Relaxed structures from a DFT study of these cases:
- an O vacancy with added 2 F near the interface of monoclinic HfO2(001) on amorphous SiO2
- an O vacancy near the interface of monoclinic HfO2(001) on amorphous SiO2

They can include metastable forms and reference structures, such as a clean host or a free molecule. Learned potentials proposed many of the starting structures, and made any amorphous part.

A periodic cell (Hf50O178Si39), relaxed in r2SCAN:
267
Lattice="11.4649 0 0 0.1224 11.5557 0 0 0 26.6217" pbc="T T T"
O 0.538 4.069 0.046
O 10.497 1.821 0.102
O 2.879 8.634 0.086
O 7.935 8.822 0.117
O 3.451 11.307 0.089
O 1.173 6.724 0.188
O 6.139 4.154 0.305
O 2.778 2.28 0.507
O 9.644 5.276 0.537
O 0.584 9.298 0.504
O 7.448 0.238 0.626
Hf 5.675 11.387 0.69
O 5.457 7.002 0.751
Hf 3.546 6.768 0.932
Hf 9.993 9.001 0.974
Hf 0.782 2.219 1.22
Hf 7.752 4.477 1.239
Hf 9.123 0.772 1.402
Hf 4.72 3.178 1.391
Hf 2.405 10.084 1.549
Hf 0.134 5.572 1.577
O 3.603 4.888 1.744
Hf 6.821 7.973 1.683
O 1.19 0.299 1.776
O 8.303 2.672 1.806
O 5.854 9.714 1.896
O 10.629 7.339 1.999
O 5.469 1.431 2.371
O 10.129 10.674 2.401
O 0.911 3.759 2.54
O 7.746 6.148 2.464
O 3.289 8.338 2.564
O 10.813 1.732 2.741
O 8.613 8.654 2.727
O 6.292 4.006 2.825
O 1.671 6.262 2.818
O 3.855 10.951 2.781
O 3.539 2.84 3.233
O 10.333 5.104 3.236
O 8.142 0.543 3.29
O 1.246 9.722 3.273
O 5.887 7.563 3.502
Hf 7.139 2.277 3.689
Hf 2.615 4.607 3.695
Hf 9.494 6.955 3.712
Hf 0.332 11.543 3.656
Hf 4.834 9.334 3.752
Hf 3.972 1.039 4.032
Hf 1.772 7.919 4.128
Hf 8.665 10.286 4.102
Hf 10.857 3.338 4.154
Hf 6.317 5.671 4.177
O 1.935 0.769 4.412
O 8.852 3.023 4.505
O 4.319 5.373 4.477
O 6.653 10.014 4.463
O 11.225 7.552 4.558
O 5.865 1.296 5.042
O 1.308 3.619 5.099
O 8.221 5.91 5.12
O 10.547 10.533 5.052
O 3.648 8.23 5.164
O 11.147 1.449 5.344
O 6.597 3.761 5.391
O 2.059 6.061 5.412
O 8.945 8.368 5.378
O 4.371 10.707 5.356
O 3.594 2.027 5.91
O 1.363 8.954 5.926
O 8.279 11.274 5.941
O 10.495 4.355 5.966
O 5.955 6.569 6.062
Hf 1.59 1.715 6.29
Hf 10.848 8.604 6.344
Hf 6.278 10.938 6.307
Hf 8.477 4.032 6.351
Hf 3.923 6.336 6.38
Hf 9.904 0.397 6.72
Hf 5.318 2.725 6.723
Hf 0.772 5.042 6.783
Hf 7.699 7.326 6.794
Hf 3.107 9.633 6.752
O 8.964 2.213 7.137
O 4.365 4.51 7.143
O 6.708 9.099 7.109
O 2.14 11.428 7.054
O 11.294 6.826 7.215
O 6.211 1.024 7.668
O 1.651 3.331 7.712
O 10.881 10.255 7.656
O 8.574 5.629 7.776
O 4.005 7.932 7.778
O 4.779 10.496 7.949
O 0.098 1.267 7.958
O 7.014 3.605 8.003
O 2.44 5.899 8.033
O 9.345 8.178 8.038
O 8.833 0.067 8.544
O 2.008 9.278 8.513
O 4.276 2.402 8.55
O 11.157 4.687 8.629
O 6.671 7.014 8.701
Hf 7.906 1.854 8.918
Hf 1.087 11.088 8.89
Hf 3.313 4.18 8.971
Hf 5.668 8.785 8.96
Hf 10.225 6.492 9.06
Hf 4.702 0.573 9.301
Hf 0.149 2.866 9.376
Hf 7.102 5.18 9.444
Hf 9.372 9.81 9.37
Hf 2.501 7.532 9.455
O 2.706 0.216 9.691
O 7.385 9.536 9.733
O 9.626 2.43 9.877
O 5.1 4.851 9.871
O 0.52 7.113 9.874
O 11.256 10.091 10.225
O 6.59 0.817 10.27
O 2.015 3.133 10.304
O 8.964 5.367 10.419
O 4.435 7.701 10.409
O 7.325 3.272 10.548
O 5.135 10.21 10.54
O 0.451 0.956 10.555
O 2.836 5.553 10.608
O 9.675 7.906 10.728
O 4.313 1.587 11.092
O 2.118 8.835 11.109
O 8.975 10.906 11.183
O 11.243 3.84 11.263
Hf 2.309 1.18 11.55
O 6.713 6.079 11.542
Hf 9.211 3.616 11.61
Hf 4.709 5.88 11.627
Hf 7.051 10.447 11.63
Hf 0.104 8.238 11.675
Hf 6.12 2.181 11.815
Hf 3.851 9.451 11.924
Hf 10.767 11.495 11.863
Hf 1.545 4.552 12.014
O 1.452 6.799 12.428
Hf 8.417 7.01 12.38
O 7.491 8.723 12.361
O 3.008 11.113 12.401
O 5 3.821 12.536
O 9.635 1.632 12.804
O 11.095 9.81 12.761
O 7.198 0.664 12.901
O 2.526 2.866 12.86
O 7.609 3.069 13.05
O 3.952 7.703 13.027
O 0.7 0.682 13.139
O 9.368 4.925 13.128
O 10.506 7.064 13.147
O 5.453 10.492 13.142
O 3.269 5.363 13.251
Si 2.649 6.841 13.517
O 4.717 1.56 13.647
Si 3.968 3.077 13.587
Si 8.248 1.703 13.656
O 0.49 4.766 13.657
Si 10.617 5.594 13.948
Si 5.009 0.026 14.3
O 8.127 6.971 14.366
O 1.634 9.962 14.495
Si 0.868 11.43 14.532
O 2.051 7.327 14.93
O 3.841 3.508 15.105
O 10.822 11.183 15.12
O 3.942 10.948 15.187
O 8.198 1.717 15.278
O 6.108 0.334 15.433
O 8.875 9.28 15.448
Si 1.459 8.714 15.512
O 1.629 0.733 15.611
O 10.497 5.492 15.565
Si 8.268 7.775 15.739
O 11.362 8.697 15.853
Si 10.27 9.897 15.965
Si 6.868 1.502 16.238
Si 2.953 11.47 16.336
O 6.026 2.902 16.397
O 6.823 7.877 16.435
Si 4.648 3.787 16.47
O 4.767 5.399 16.608
O 2.465 8.939 16.8
O 9.161 7.102 16.949
Si 10.375 6.045 17.08
O 2.221 10.296 17.279
O 3.671 0.822 17.359
O 10.121 10.343 17.493
O 0.283 6.773 17.554
O 7.195 0.931 17.712
O 3.679 3.373 17.694
O 4.691 7.856 17.756
Si 6.227 8.384 17.834
Si 4.282 6.29 17.894
O 6.542 9.958 17.881
O 2.715 6.18 18.21
O 10.134 4.91 18.259
Si 3.219 1.999 18.381
O 1.631 1.862 18.584
Si 7.097 11.218 18.723
Si 1.302 6.668 18.805
Si 10.108 10.822 19.022
O 10.754 0.684 19.128
O 5.137 5.665 19.12
O 6.794 7.725 19.224
O 8.536 10.951 19.44
O 1.47 8.086 19.565
Si 0.468 1.627 19.694
Si 10.834 4.601 19.724
O 4.013 1.866 19.76
O 0.679 5.559 19.819
O 5.925 11.45 19.807
O 11.278 3.068 19.951
Si 6.234 6.427 20.02
O 10.904 9.761 19.953
O 7.45 5.43 20.323
Si 0.877 9.234 20.54
Si 4.78 0.783 20.676
O 1.159 0.923 20.999
O 9.852 4.879 20.985
O 5.479 6.772 21.429
Si 2.095 11.111 21.444
O 3.718 11.429 21.361
O 5.777 1.617 21.633
Si 8.364 4.977 21.573
O 5.244 4.149 21.957
O 0.577 8.545 22.007
O 7.764 3.539 22.121
Si 6.258 2.956 22.386
Si 5.044 5.659 22.523
O 8.299 6.139 22.728
O 1.682 10.666 22.998
O 3.55 5.787 23.067
Si 0.746 9.359 23.398
O 5.987 5.802 23.834
O 6.096 2.51 23.946
Si 7.38 6.566 24.01
O 10.765 9.794 23.959
O 10.116 0.686 24.333
O 7.107 8.133 24.269
O 11.253 2.962 24.409
O 1.698 4.695 24.351
Si 3.219 5.169 24.539
O 8.267 10.388 24.502
O 3.554 1.415 24.587
O 1.347 8.422 24.578
O 10.685 5.469 24.757
Si 9.795 10.749 24.805
Si 4.82 2.43 24.915
O 4.122 3.877 24.939
Si 0.33 4.344 25.058
Si 11.096 1.59 25.201
O 8.118 5.991 25.343
Si 7.264 9.387 25.302
O 1.131 1.041 25.661
O 3.458 6.229 25.68
O 5.933 10.174 25.726
Si 9.672 6.188 25.785
Si 2.765 1.075 25.968
O 10.126 7.7 26.003
Si 1.381 8.211 26.177
O 5.22 1.819 26.385
O 9.964 10.752 26.424
